Relaxed point defects in TiSnO4 (P-421m)

Each is one defect in a periodic cell, named by the atoms that it adds and removes. Nearby atoms may have rearranged, and its site needn't be the most stable one. Unless it was free, the lattice is the bulk crystal's, which may come from another functional.

Ti in place of one O atom (O63Sn16Ti17, charge +4), loosely relaxed in r2SCAN+rVV10:
96
Lattice="0 9.3163 -6.184 9.3163 0 -6.184 -9.3163 0 -6.184" pbc="T T T"
O -0.899 7.848 -16.271
Sn -2.393 9.227 -16.205
Sn 2.326 9.272 -16.246
Sn 0.016 6.922 -14.669
O -1.424 5.486 -14.573
O 1.481 8.342 -14.602
O -3.261 8.386 -14.573
Ti -2.589 4.697 -13.161
Ti 2.657 4.773 -13.202
Ti 6.958 9.256 -13.155
O -3.808 6.036 -13.115
O -5.591 7.905 -13.067
O -0.904 7.926 -13.149
O 3.759 7.955 -13.061
Ti -6.943 9.253 -13.095
O -0.637 3.391 -12.865
O 0.861 5.884 -12.93
O -3.197 3.705 -11.667
Ti 0.034 4.715 -11.726
O -6.04 5.617 -11.682
O 3.317 5.622 -11.699
O -7.967 8.433 -11.659
O -3.205 8.37 -11.654
O 6.093 8.357 -11.681
O -1.453 0.872 -11.614
Ti -0.014 1.891 -11.604
O -1.512 5.715 -11.63
Ti -4.699 7.015 -11.592
Ti 4.712 6.995 -11.638
Ti -0.095 7.473 -11.564
O 1.43 8.423 -11.649
O -0.709 3.397 -10.264
O 0.683 6.07 -10.271
Sn 2.307 4.487 -10.168
O 3.801 7.931 -10.152
O -3.79 1.393 -10.118
O -5.496 3.249 -10.102
O 3.844 3.189 -10.086
Sn -6.987 4.635 -10.128
Sn 7.018 4.657 -10.077
O -8.419 6.077 -10.123
O -3.801 6.109 -10.099
O 5.567 6.09 -10.101
O -5.516 7.911 -10.115
O 0.898 1.419 -10.05
Sn -2.457 4.63 -10.014
O -0.872 8.014 -9.983
O 3.126 5.547 -8.561
O -1.489 0.94 -8.48
O 3.218 0.883 -8.457
Sn -4.651 2.292 -8.481
Sn -0.045 2.356 -8.455
O -1.448 5.519 -8.459
O -6.074 5.639 -8.518
Sn 0.029 6.926 -8.461
Sn 4.572 6.977 -8.53
Sn -4.616 7.057 -8.474
O 1.485 8.364 -8.454
O -3.192 8.475 -8.476
O -6.099 0.898 -8.401
Sn 4.661 2.301 -8.442
O -3.195 3.685 -8.408
O 1.428 3.74 -8.395
O 6.145 3.701 -8.44
O -7.804 3.813 -8.428
Ti 2.378 0.044 -6.964
Ti 2.349 4.672 -6.973
Ti -2.394 0.02 -6.909
O -8.37 1.394 -6.899
O -3.735 1.383 -6.861
O 0.933 1.369 -6.903
O 5.584 1.365 -6.856
O -5.588 3.265 -6.861
O 3.788 3.305 -6.882
Ti -2.313 4.654 -6.882
O -3.724 6.053 -6.92
O 0.944 6.052 -6.856
O -0.927 7.92 -6.899
O -0.932 3.257 -6.847
O -6.07 0.93 -5.474
O -1.319 0.859 -5.509
O 3.239 0.966 -5.491
Ti 0.069 2.329 -5.462
O -3.261 3.722 -5.483
O 1.434 3.695 -5.528
O -1.406 5.601 -5.494
Ti -4.632 2.301 -5.412
Ti 4.638 2.287 -5.444
Ti -0.025 6.994 -5.447
Sn 2.368 0.038 -3.861
Sn -2.291 0.128 -3.874
O -3.769 1.446 -3.909
O 0.914 1.447 -3.906
O -0.868 3.218 -3.926
Sn 0.067 2.397 -2.292
O -1.44 1.011 -2.185

Ti in place of one O atom (O63Sn16Ti17, charge +6), loosely relaxed in r2SCAN+rVV10:
96
Lattice="0 9.3163 -6.184 9.3163 0 -6.184 -9.3163 0 -6.184" pbc="T T T"
O -0.946 7.818 -16.329
Sn -2.33 9.26 -16.305
O -1.475 5.551 -14.665
Sn -0.051 6.991 -14.668
O -3.265 8.407 -14.676
O 1.337 8.489 -14.681
Ti -2.322 4.72 -13.18
Ti 2.351 9.036 -13.215
Ti -2.447 9.252 -13.191
O -0.94 3.266 -13.122
Ti 2.338 4.687 -13.142
O -3.749 6.064 -13.068
O 0.954 6.108 -13.109
O -5.663 7.824 -13.108
O -0.988 7.904 -13.059
O 3.738 7.871 -13.14
Ti -7.042 9.298 -13.094
O 3.316 5.644 -11.797
O -1.431 0.986 -11.661
Ti -0.011 2.432 -11.714
O -3.239 3.755 -11.661
O 1.385 3.799 -11.721
O -1.38 5.566 -11.712
Ti -0.054 6.966 -11.669
O -7.946 8.398 -11.683
O 1.389 8.412 -11.708
O -3.286 8.453 -11.678
O 6.008 8.451 -11.724
O -6.007 5.665 -11.56
Ti 4.719 7.038 -11.636
Ti -4.604 7.111 -11.621
O -5.724 3.101 -10.317
Sn 2.419 4.772 -10.248
O -3.71 6.143 -10.172
O -0.911 7.886 -10.172
Sn 2.344 0.038 -10.11
O -3.705 1.457 -10.055
O 0.985 1.556 -10.103
O 3.675 3.209 -10.13
O -0.826 3.279 -10.093
Sn -2.29 4.7 -10.076
Sn 6.914 4.661 -10.095
O 0.888 6.062 -10.089
O 5.517 6.101 -10.14
O -8.423 6.156 -10.1
O 3.716 7.791 -10.115
O -5.542 7.904 -10.108
Sn 2.293 9.216 -10.068
Sn -6.981 4.772 -10.003
O -1.434 0.762 -8.468
O -6.141 0.875 -8.501
Sn -0.091 2.191 -8.547
Sn 4.604 2.337 -8.523
Sn -4.766 2.359 -8.515
O -7.86 3.788 -8.471
O -3.305 3.802 -8.502
O 3.174 5.433 -8.483
Sn -4.572 6.987 -8.532
Sn -0.062 7.016 -8.519
Sn 4.643 6.956 -8.491
O 1.338 8.473 -8.454
O 3.204 0.87 -8.419
O 5.99 3.822 -8.443
O -5.989 5.535 -8.444
O -1.473 5.587 -8.439
O -3.192 8.457 -8.435
O -0.889 3.293 -7.062
Ti 7.105 0.015 -6.963
O -3.741 1.395 -6.955
O 5.627 1.464 -6.97
Ti -2.431 4.699 -6.971
O 0.93 6.064 -6.958
O -8.373 1.43 -6.879
O 1.041 1.609 -6.864
O 3.487 3.218 -6.865
O -5.608 3.261 -6.883
O -3.692 6.089 -6.883
O -0.941 7.922 -6.869
Ti 2.45 5.058 -6.8
Ti 2.3 2.344 -5.681
O 3.362 0.836 -5.502
O -6.019 0.889 -5.544
O -1.446 0.95 -5.529
Ti -4.661 2.271 -5.51
Ti -0.46 2.444 -5.47
O -3.177 3.653 -5.531
O 1.329 3.933 -5.495
O -1.369 5.529 -5.508
Ti 5.071 2.258 -5.43
Ti -0.063 6.961 -5.43
O 1.026 1.615 -4.167
Sn -2.346 0.017 -3.885
O -3.779 1.462 -3.947
O -0.958 3.219 -3.869
O -1.335 0.871 -2.313
Sn 0.08 2.321 -2.333

Ti in place of one O atom (O63Sn16Ti17, charge +5, atomic moments summing to 0.7 μB), loosely relaxed in r2SCAN+rVV10:
96
Lattice="0 9.3163 -6.184 9.3163 0 -6.184 -9.3163 0 -6.184" pbc="T T T"
O -0.906 7.849 -16.272
Sn 2.321 9.257 -16.252
Sn -2.379 9.245 -16.205
Sn 0.007 6.92 -14.674
O -1.431 5.484 -14.571
O 1.477 8.337 -14.602
O -3.23 8.41 -14.57
Ti -2.601 4.681 -13.175
Ti 2.638 4.771 -13.245
Ti 6.951 9.26 -13.164
O -3.776 6.051 -13.09
O -5.57 7.927 -13.051
O -0.893 7.945 -13.146
O 3.75 7.931 -13.056
Ti -6.947 9.239 -13.104
O -0.633 3.372 -12.87
O 0.85 5.871 -12.919
O -3.181 3.699 -11.665
Ti 0 4.69 -11.707
O -6.042 5.623 -11.682
O 3.245 5.58 -11.668
O -7.979 8.435 -11.667
O -3.2 8.384 -11.657
O 1.44 8.408 -11.652
O 6.08 8.355 -11.674
O -1.467 0.868 -11.626
Ti -0.013 1.855 -11.621
O -1.493 5.713 -11.634
Ti -4.675 7.04 -11.588
Ti 4.725 7.009 -11.634
Ti -0.073 7.445 -11.605
O -0.665 3.394 -10.286
O 0.737 5.971 -10.249
O -3.788 1.396 -10.12
O 0.91 1.422 -10.063
O 3.761 3.191 -10.106
O -5.503 3.25 -10.109
Sn -6.985 4.641 -10.123
Sn 7.012 4.656 -10.08
O -8.425 6.072 -10.124
O -3.793 6.112 -10.102
O 5.545 6.076 -10.095
O -5.509 7.912 -10.11
O 3.788 7.904 -10.138
Sn -2.473 4.62 -10.008
Sn 2.419 4.677 -10.035
O -0.858 7.978 -10.022
O 3.215 0.871 -8.462
O -1.471 0.966 -8.479
Sn -4.666 2.292 -8.489
Sn 4.637 2.304 -8.459
Sn 0.001 2.374 -8.463
O 6.115 3.708 -8.454
O -1.462 5.517 -8.47
O -6.071 5.645 -8.528
Sn 0.006 6.926 -8.46
Sn 4.627 7.02 -8.503
Sn -4.607 7.054 -8.474
O 1.477 8.346 -8.46
O -3.185 8.465 -8.482
O -6.1 0.886 -8.409
O -3.2 3.676 -8.405
O -7.809 3.818 -8.423
O 1.458 3.783 -8.439
O 3.191 5.609 -8.442
Ti 2.382 0.037 -6.969
Ti -2.379 0.068 -6.915
O -8.363 1.391 -6.917
O -3.745 1.391 -6.865
O 0.945 1.382 -6.902
O 5.58 1.366 -6.872
O -5.61 3.269 -6.874
O -0.914 3.268 -6.863
O 3.78 3.295 -6.882
Ti -2.318 4.632 -6.876
Ti 2.341 4.672 -6.901
O -3.762 6.029 -6.905
O 0.923 6.045 -6.858
O -0.94 7.92 -6.899
O -6.077 0.926 -5.481
O -1.328 0.888 -5.5
O 3.246 0.949 -5.49
Ti 0.056 2.32 -5.461
Ti 4.634 2.272 -5.45
O -3.268 3.713 -5.485
O 1.433 3.7 -5.518
O -1.422 5.603 -5.498
Ti -0.035 6.988 -5.45
Ti -4.661 2.292 -5.419
Sn 2.364 0.024 -3.863
Sn -2.297 0.116 -3.882
O 0.918 1.446 -3.915
O -3.785 1.452 -3.918
O -0.864 3.227 -3.926
Sn 0.063 2.39 -2.302
O -1.44 0.996 -2.202

Sn in place of one O atom (O63Sn17Ti16, charge +2), loosely relaxed in r2SCAN+rVV10:
96
Lattice="0 9.3163 -6.184 9.3163 0 -6.184 -9.3163 0 -6.184" pbc="T T T"
O -0.844 7.889 -16.305
Sn -2.371 9.229 -16.301
Sn 2.325 9.276 -16.325
Sn 0.013 6.967 -14.671
O -1.46 5.585 -14.626
O -3.227 8.396 -14.64
O 1.466 8.424 -14.643
O -0.95 3.271 -13.089
Ti -2.319 4.603 -13.124
Ti 2.349 4.646 -13.101
O -3.76 6.063 -13.054
O 0.95 6.066 -13.058
O -0.887 7.928 -13.081
O 3.718 7.963 -13.065
Ti -2.281 9.285 -13.088
Ti 7.046 9.306 -13.116
O -5.595 7.917 -13.047
Ti 2.249 9.174 -13.033
O -1.372 0.875 -11.672
O 1.435 3.708 -11.721
O -3.356 3.774 -11.73
O 3.282 5.607 -11.677
O -1.44 5.651 -11.723
Ti -4.577 7.086 -11.675
O 6.057 8.334 -11.718
O -7.917 8.366 -11.713
O -3.215 8.38 -11.659
Ti 0.031 2.316 -11.61
Ti -0.028 6.923 -11.644
Ti 4.643 7.009 -11.59
O 1.388 8.372 -11.626
O -6.007 5.639 -11.548
O -1.02 3.303 -10.399
O 0.974 1.478 -10.167
Sn -2.419 4.764 -10.167
O -3.752 1.418 -10.15
O -5.504 3.23 -10.08
O 3.881 3.216 -10.126
Sn 2.404 4.686 -10.095
Sn 6.996 4.667 -10.057
O 0.877 6.047 -10.123
O -8.42 6.078 -10.123
O 5.53 6.1 -10.109
O -3.802 6.154 -10.083
O -0.89 7.841 -10.102
O 3.762 7.891 -10.115
O -5.514 7.951 -10.121
Sn -2.274 9.31 -10.068
Sn -6.993 4.62 -10.019
O -1.513 0.786 -8.475
O 3.101 1.049 -8.502
Sn -4.617 2.289 -8.484
Sn 4.791 2.281 -8.502
O -2.986 3.586 -8.491
O -1.419 5.475 -8.458
Sn 0.023 6.967 -8.492
Sn 4.664 7.003 -8.472
Sn -4.703 7.054 -8.487
O -6.052 0.872 -8.442
Sn 1.624 2.564 -8.422
Sn -1.035 2.693 -8.434
O -7.869 3.764 -8.402
O 6.102 3.788 -8.446
O -6.109 5.588 -8.442
O 3.201 5.597 -8.417
O -3.223 8.448 -8.443
O 1.463 8.4 -8.446
O 3.63 3.226 -7
Ti -6.978 0.062 -6.949
O -8.38 1.379 -6.912
O -3.653 1.407 -6.879
O 5.595 1.392 -6.866
O -5.519 3.284 -6.93
O 0.933 5.982 -6.908
O -3.78 6.074 -6.933
O -0.915 7.883 -6.907
O 1.033 1.419 -6.774
Ti -2.368 4.864 -6.804
Ti 2.508 4.885 -6.762
O -1.047 3.378 -6.524
O -6.038 0.948 -5.524
O -1.331 0.893 -5.503
O 3.276 0.916 -5.476
Ti 4.622 2.278 -5.453
Ti -4.63 2.365 -5.475
O -3.32 3.824 -5.475
O 1.48 3.755 -5.509
Ti 0.038 2.351 -5.405
O -1.456 5.712 -5.442
Ti 0.035 7.031 -5.44
O -3.707 1.414 -3.954
Sn 2.327 0.02 -3.867
O 0.919 1.466 -3.872
O -0.871 3.251 -3.879
Sn -0.003 2.344 -2.274
O -1.43 0.892 -2.247

Sn in place of one O atom (O63Sn17Ti16, charge +4), loosely relaxed in r2SCAN+rVV10:
96
Lattice="0 9.3163 -6.184 9.3163 0 -6.184 -9.3163 0 -6.184" pbc="T T T"
O -0.932 7.84 -16.264
Sn 2.339 9.269 -16.254
Sn -2.394 9.247 -16.204
Sn 0.01 6.941 -14.666
O -1.411 5.482 -14.583
O -3.248 8.443 -14.566
O 1.449 8.392 -14.617
Ti 2.66 4.792 -13.24
Ti 6.937 9.254 -13.182
Ti -2.525 4.646 -13.146
O -3.707 6.07 -13.067
O 3.715 7.903 -13.068
O -0.931 7.955 -13.124
Ti -6.937 9.246 -13.106
O -0.876 3.226 -12.955
O 0.939 6.066 -12.991
O -5.582 7.92 -13.033
Sn 0.313 4.466 -11.754
O -3.274 3.731 -11.664
O -6.029 5.589 -11.672
O 3.271 5.567 -11.651
O -3.228 8.404 -11.67
O 6.044 8.361 -11.67
O -8.011 8.484 -11.667
O -1.47 0.79 -11.634
Ti -0.029 1.785 -11.635
O -1.362 5.579 -11.645
Ti -4.641 7.004 -11.598
Ti 4.7 7.035 -11.641
Ti -0.065 7.358 -11.634
O 1.389 8.457 -11.648
O -0.827 3.25 -10.215
O 0.87 6.053 -10.168
O -3.781 1.413 -10.121
O 0.92 1.433 -10.07
O -5.566 3.212 -10.107
O 3.752 3.196 -10.098
Sn -7.014 4.638 -10.106
Sn 6.997 4.675 -10.077
O -8.414 6.104 -10.132
O -3.741 6.129 -10.112
O 5.536 6.092 -10.088
O -5.524 7.885 -10.121
O -0.89 7.925 -10.058
O 3.756 7.879 -10.117
Sn -2.403 4.63 -10.046
Sn 2.502 4.745 -9.973
O -6.037 5.606 -8.557
O -1.462 0.94 -8.467
O 3.233 0.864 -8.455
Sn -4.661 2.312 -8.494
Sn 4.647 2.304 -8.457
Sn -0.009 2.384 -8.475
O 1.449 3.818 -8.459
O -1.438 5.515 -8.458
Sn 0.013 6.939 -8.465
Sn -4.614 7.038 -8.488
Sn 4.661 7.03 -8.475
O -3.218 8.464 -8.49
O -6.082 0.881 -8.411
O -3.23 3.735 -8.428
O 6.091 3.738 -8.45
O -7.864 3.858 -8.384
O 3.261 5.604 -8.357
O 1.457 8.389 -8.444
Ti 2.354 0.044 -6.961
Ti -2.36 0.091 -6.919
O -8.357 1.405 -6.932
O -3.735 1.423 -6.871
O 0.943 1.413 -6.908
O 5.593 1.373 -6.868
O -5.611 3.276 -6.879
O -0.932 3.267 -6.867
O 3.73 3.256 -6.886
Ti -2.331 4.644 -6.896
Ti 2.326 4.663 -6.876
O -3.765 6.042 -6.905
O -0.961 7.908 -6.907
O 0.936 6.068 -6.845
O -6.063 0.935 -5.48
O -1.348 0.913 -5.495
O 3.251 0.929 -5.49
Ti 0.03 2.326 -5.457
Ti 4.628 2.295 -5.451
O -3.28 3.731 -5.483
O 1.402 3.716 -5.504
O -1.422 5.608 -5.499
Ti -4.652 2.302 -5.418
Ti -0.044 6.993 -5.447
Sn 2.346 0.034 -3.862
Sn -2.308 0.078 -3.899
O -3.774 1.456 -3.921
O 0.91 1.476 -3.905
O -0.89 3.232 -3.934
Sn 0.013 2.396 -2.296
O -1.444 0.94 -2.229

Sn in place of one O atom (O63Sn17Ti16, charge +6), loosely relaxed in r2SCAN+rVV10:
96
Lattice="0 9.3163 -6.184 9.3163 0 -6.184 -9.3163 0 -6.184" pbc="T T T"
O -0.996 7.864 -16.346
Sn -2.441 9.251 -16.202
Sn -0.015 7.225 -14.746
O 1.485 8.495 -14.663
O -1.293 5.495 -14.527
O -3.213 8.409 -14.543
Sn 0.066 4.67 -13.249
Ti 6.932 9.288 -13.165
O -0.987 3.047 -13.058
Ti 3.3 5.029 -13.108
O 1.232 6.186 -13.057
O 3.704 7.81 -13.064
Ti -6.954 9.224 -13.086
Ti -2.755 4.568 -13.045
O -3.745 6.059 -13.033
O -5.588 7.9 -13.045
O -0.86 7.928 -13.047
O -1.263 5.449 -11.84
O 6.032 8.341 -11.712
O -3.252 8.401 -11.713
O -1.481 0.813 -11.603
Ti -0.129 1.93 -11.551
O -6.055 5.602 -11.606
Ti -4.677 7.03 -11.564
Ti 0.054 7.212 -11.557
O -7.929 8.407 -11.634
O 1.451 8.392 -11.611
O -3.279 3.713 -11.536
Ti 4.685 7.093 -11.546
O 3.234 5.617 -11.399
O -0.723 3.259 -10.2
O -3.639 6.146 -10.151
Sn 2.399 0.027 -10.093
O -3.814 1.386 -10.115
O 0.978 1.471 -10.108
O -5.645 3.169 -10.085
O 3.666 3.175 -10.114
Sn -7.084 4.626 -10.064
Sn -2.209 4.675 -10.058
Sn 7.058 4.666 -10.081
O 0.83 5.993 -10.117
O -8.499 6.094 -10.072
O 5.631 6.127 -10.062
O -0.911 7.84 -10.098
O -5.476 7.945 -10.116
O 3.823 7.918 -10.069
Sn -2.35 9.296 -10.109
Sn 2.372 4.706 -9.853
O -6.035 5.625 -8.669
O -1.409 0.87 -8.478
Sn -4.649 2.312 -8.497
Sn 0.028 2.322 -8.475
Sn 4.631 2.329 -8.456
O -3.191 3.732 -8.487
O 6.067 3.789 -8.483
Sn -4.585 7.028 -8.535
Sn 4.683 6.999 -8.453
O -6.105 0.909 -8.389
O 3.265 0.865 -8.415
O -1.484 5.576 -8.38
Sn 0.002 6.961 -8.445
O -3.201 8.418 -8.448
O 1.414 8.442 -8.445
O -7.978 3.75 -8.348
O 1.455 3.75 -8.348
O 3.26 5.595 -8.326
Ti 2.352 0.032 -6.942
Ti -2.32 0.08 -6.913
O -3.702 1.446 -6.884
O 0.943 1.372 -6.868
O 5.636 1.425 -6.866
O -0.958 3.213 -6.892
O -5.598 3.297 -6.857
Ti -2.337 4.522 -6.907
O -4.125 5.783 -6.892
O 0.948 6.07 -6.853
O -0.937 7.938 -6.866
O -8.357 1.429 -6.81
O 3.805 3.312 -6.849
Ti 2.356 4.7 -6.82
O -6.011 0.928 -5.519
O -1.384 0.922 -5.464
O 3.295 0.89 -5.505
Ti -0.006 2.329 -5.45
O 1.369 3.725 -5.49
O -1.447 5.588 -5.548
Ti -0.02 6.973 -5.477
Ti -4.609 2.247 -5.379
Ti 4.58 2.292 -5.41
O -3.259 3.693 -5.438
O 0.96 1.41 -3.996
O -3.778 1.428 -3.888
O -0.852 3.181 -3.878
Sn 2.397 0.019 -3.849
Sn 0.069 2.074 -2.354
O -1.442 0.801 -2.286

Sn in place of one O atom (O63Sn17Ti16, charge +3, atomic moments summing to 0.9 μB), loosely relaxed in r2SCAN+rVV10:
96
Lattice="0 9.3163 -6.184 9.3163 0 -6.184 -9.3163 0 -6.184" pbc="T T T"
O -0.85 7.882 -16.298
Sn -2.361 9.237 -16.297
Sn 2.317 9.275 -16.32
Sn 0.011 6.955 -14.67
O -1.457 5.571 -14.624
O -3.225 8.409 -14.634
O 1.47 8.406 -14.641
O -0.937 3.271 -13.06
Ti -2.32 4.597 -13.115
Ti 2.347 4.652 -13.117
O -3.765 6.058 -13.059
O 0.944 6.058 -13.051
O -5.604 7.907 -13.056
O -0.893 7.925 -13.083
O 3.722 7.967 -13.061
Ti -2.286 9.277 -13.08
Ti 7.053 9.308 -13.113
Ti 2.248 9.146 -13.031
O -1.358 0.886 -11.66
O 1.452 3.714 -11.689
O -3.356 3.767 -11.724
O -1.445 5.647 -11.719
O 3.301 5.617 -11.71
Ti -4.584 7.083 -11.677
O 6.065 8.341 -11.713
O -7.93 8.377 -11.708
O -3.218 8.385 -11.662
Ti 0.061 2.303 -11.606
Ti -0.044 6.924 -11.646
Ti 4.661 7.022 -11.593
O 1.378 8.372 -11.62
O -6.006 5.636 -11.548
O -0.98 3.329 -10.345
Sn -2.428 4.769 -10.163
O -3.757 1.416 -10.149
O 0.966 1.489 -10.1
O -5.511 3.227 -10.082
O 3.803 3.194 -10.087
Sn 2.416 4.729 -10.13
Sn 7.001 4.665 -10.062
O 0.876 6.043 -10.116
O -8.424 6.073 -10.13
O 5.525 6.092 -10.107
O -3.806 6.164 -10.085
O -0.895 7.839 -10.103
O -5.52 7.95 -10.131
O 3.758 7.882 -10.116
Sn -2.273 9.314 -10.071
Sn -6.994 4.62 -10.023
O -1.477 0.798 -8.476
O 3.126 1.02 -8.491
Sn -4.628 2.294 -8.484
Sn 4.819 2.266 -8.501
O -2.986 3.579 -8.492
O -1.421 5.471 -8.46
Sn 0.017 6.965 -8.491
Sn 4.666 6.999 -8.475
Sn -4.711 7.064 -8.491
O -6.058 0.871 -8.44
Sn 1.72 2.571 -8.371
Sn -1.029 2.702 -8.444
O -7.872 3.766 -8.406
O 6.119 3.776 -8.449
O -6.112 5.589 -8.442
O 3.183 5.578 -8.432
O 1.45 8.408 -8.443
O -3.232 8.467 -8.445
O 3.605 3.211 -7.034
Ti -6.979 0.051 -6.946
O -8.378 1.393 -6.903
O -3.659 1.413 -6.876
O 5.599 1.393 -6.851
O -5.53 3.281 -6.925
O 0.931 5.995 -6.903
O -3.769 6.087 -6.948
O -0.922 7.887 -6.909
O 0.993 1.408 -6.84
Ti -2.378 4.874 -6.809
Ti 2.485 4.899 -6.758
O -0.993 3.39 -6.587
O -6.046 0.948 -5.519
O -1.329 0.903 -5.507
O 3.251 0.924 -5.483
Ti -4.639 2.355 -5.482
O 1.489 3.741 -5.52
O -3.318 3.815 -5.478
Ti 0.054 2.334 -5.411
Ti 4.614 2.269 -5.448
O -1.456 5.702 -5.449
Ti 0.029 7.036 -5.436
O -3.707 1.426 -3.97
Sn 2.324 0.015 -3.866
O 0.916 1.468 -3.877
O -0.863 3.25 -3.902
Sn -0.012 2.354 -2.272
O -1.438 0.907 -2.25

Sn in place of one O atom (O63Sn17Ti16, charge +5, atomic moments summing to 0.7 μB), loosely relaxed in r2SCAN+rVV10:
96
Lattice="0 9.3163 -6.184 9.3163 0 -6.184 -9.3163 0 -6.184" pbc="T T T"
O -0.937 7.835 -16.269
Sn 2.331 9.263 -16.254
Sn -2.388 9.251 -16.207
Sn 0.001 6.93 -14.677
O -1.419 5.476 -14.573
O 1.449 8.373 -14.614
O -3.236 8.455 -14.565
Ti 2.667 4.778 -13.28
Ti -2.57 4.665 -13.152
Ti 6.934 9.252 -13.181
O -3.723 6.082 -13.069
O 3.705 7.889 -13.06
O -0.922 7.966 -13.15
Ti -6.94 9.239 -13.109
O 0.927 6.017 -12.973
O -5.576 7.935 -13.023
O -0.814 3.245 -12.928
O -3.259 3.723 -11.662
Sn 0.211 4.546 -11.714
O 3.229 5.524 -11.657
O -6.026 5.597 -11.671
O 6.041 8.35 -11.668
O -3.209 8.408 -11.672
O 1.39 8.443 -11.65
O -8.03 8.499 -11.668
O -1.469 0.796 -11.638
Ti -0.02 1.769 -11.643
O -1.436 5.641 -11.64
Ti -4.639 7.031 -11.588
Ti 4.705 7.025 -11.64
Ti -0.09 7.402 -11.644
O -0.762 3.293 -10.252
O 0.858 5.978 -10.208
O -3.781 1.406 -10.128
O 0.935 1.451 -10.074
O -5.561 3.211 -10.107
O 3.743 3.187 -10.097
Sn -7.007 4.637 -10.119
Sn 6.995 4.669 -10.077
O -8.414 6.097 -10.132
O -3.757 6.141 -10.103
O 5.51 6.07 -10.08
O -5.523 7.896 -10.115
O 3.741 7.858 -10.122
Sn -2.439 4.638 -10.039
O -0.872 7.927 -10.043
Sn 2.569 4.783 -9.925
O -6.028 5.61 -8.568
O 3.233 0.852 -8.455
O -1.452 0.965 -8.483
Sn -4.661 2.298 -8.5
Sn 4.646 2.293 -8.454
Sn 0.019 2.397 -8.47
O 1.47 3.834 -8.471
O -1.442 5.506 -8.467
Sn 0.007 6.923 -8.456
Sn -4.612 7.05 -8.479
Sn 4.667 7.06 -8.472
O 1.458 8.363 -8.452
O -3.211 8.468 -8.492
O -6.079 0.865 -8.415
O -3.221 3.714 -8.427
O 6.09 3.728 -8.449
O -7.854 3.861 -8.383
O 3.269 5.644 -8.311
Ti 2.357 0.04 -6.963
Ti -2.348 0.114 -6.927
O -8.337 1.418 -6.939
O -3.732 1.423 -6.87
O 0.951 1.411 -6.908
O 5.593 1.365 -6.866
O -5.618 3.263 -6.89
O -0.923 3.266 -6.87
O 3.736 3.257 -6.889
Ti -2.334 4.629 -6.887
Ti 2.332 4.667 -6.858
O -3.783 6.024 -6.903
O -0.966 7.904 -6.905
O 0.931 6.062 -6.843
O -6.065 0.933 -5.482
O -1.331 0.902 -5.492
O 3.253 0.92 -5.491
Ti 0.038 2.327 -5.457
Ti 4.62 2.286 -5.453
O -3.281 3.722 -5.483
O 1.405 3.713 -5.504
O -1.43 5.605 -5.497
Ti -0.053 6.988 -5.452
Ti -4.659 2.289 -5.419
Sn 2.346 0.024 -3.865
Sn -2.301 0.083 -3.896
O -3.775 1.455 -3.923
O 0.919 1.472 -3.908
O -0.885 3.231 -3.932
Sn 0.026 2.393 -2.304
O -1.44 0.949 -2.22
